Computed properties of Zr3AlSe (Cmcm)

This crystal was modelled from Zr3AlS (Cmcm; itself a constructed crystal) by replacing S by Se.

How was it computed?
We optimised the atoms and lattice with plane-wave r2SCAN in our DFT code, keeping the symmetry. For comparison we relaxed it with the hybrid HSE06 (our DFT code), PBEsol (our DFT code) and the machine-learned potential PET-OMAD-S.

Computing times, on virtual CPUs of a shared AMD EPYC server
Method | k-points | One run
r2SCAN (our DFT code) | 10×10×4 | 2.5 min on 1 CPU
PBEsol (our DFT code) | 10×10×4 | 85 s on 1 CPU
OFR2 (VASP) | 10×10×4 | not given
HSE06 (our DFT code) | 10×10×4 | 1.7 min on 12 CPUs
HSEsol (our DFT code) | 10×10×4 | 97 s on 12 CPUs
PET-OMAD-S | n/a | under 1 s on 1 CPU
One run is the wall time to compute the 10-atom cell from scratch, at fixed geometry with those k-points, plus any analysis of its bands, orbitals and charges, which differs between methods.

HSE06 tends to make a metal's bands too wide and its moments too large, so a GGA is often nearer to measurement. The density of states is a broadened average over interpolated bands, and can be 20% or more from the value at the Fermi level itself.

What does the calculation predict?
Property | r2SCAN | HSE06 | PBEsol | PET-OMAD-S
Formation energy (eV/atom) | −0.765 | −0.788 | −0.697 | −0.689
Volume per atom (Å³) | 21.51 | 21.27 | 20.89 | 20.91
Bulk modulus (GPa) | 110 | n/a | 113 | n/a
Density of states at E_F (states/eV per atom) | 0.60 | 0.42 | 0.65 | n/a
Shear modulus (GPa) | 56 | n/a | 53 | n/a
Debye temperature from elasticity (K) | 368 | n/a | 357 | n/a

It has no band gap in r2SCAN, and the states at the Fermi level are mainly Zr d. It has none in HSE06 or HSEsol either.

What is known of its stability?
At 0 K, PBEsol finds no imaginary vibration at the zone centre, though PET-OMAD-S finds almost no stiffness against one strain.

Where are the atoms?
data_Zr3AlSe
_symmetry_space_group_name_H-M 'Cmcm'
_symmetry_Int_Tables_number 63
_cell_length_a 3.482
_cell_length_b 12.883
_cell_length_c 9.592
_cell_angle_alpha 90
_cell_angle_beta 90
_cell_angle_gamma 90
loop_
_atom_site_label
_atom_site_fract_x
_atom_site_fract_y
_atom_site_fract_z
Al1 0 0.2629 0.25
Se1 0 0 0
Zr1 0 0.0644 0.75
Zr2 0 0.6563 0.0538